Relaxed surfaces of IrGeSe (Pbca)

Miller indices refer to the conventional cell with roughly a = 6.1 Å, b = 6.2 Å, c = 11.2 Å. A slab's termination, or an adsorbate's site, needn't be the most stable one. Unless it was free, the lattice is the bulk crystal's, which may come from another functional.

A (001) slab (8 Ge, 8 Ir and 8 Se atoms), relaxed in r2SCAN+rVV10:
24
Lattice="6.1494 0 0 0 6.1338 0 0 0 23.9071" pbc="T T F"
Se 5.452 0.027 7.152
Se 3.772 3.094 7.152
Ir 6.088 2.276 7.934
Ir 3.136 5.343 7.934
Ge 2.196 1.474 8.239
Ge 0.878 4.541 8.239
Ge 5.254 1.588 10.022
Ge 3.97 4.655 10.022
Ir 3.066 0.73 10.438
Ir 0.008 3.797 10.438
Se 0.71 0.038 11.106
Se 2.365 3.105 11.106
Se 3.785 0.038 12.801
Se 5.439 3.105 12.801
Ir 6.141 0.73 13.469
Ir 3.083 3.797 13.469
Ge 2.179 1.588 13.885
Ge 0.895 4.655 13.885
Ge 5.271 1.474 15.668
Ge 3.953 4.541 15.668
Ir 3.013 2.276 15.973
Ir 0.062 5.343 15.973
Se 2.378 0.027 16.755
Se 0.697 3.094 16.755
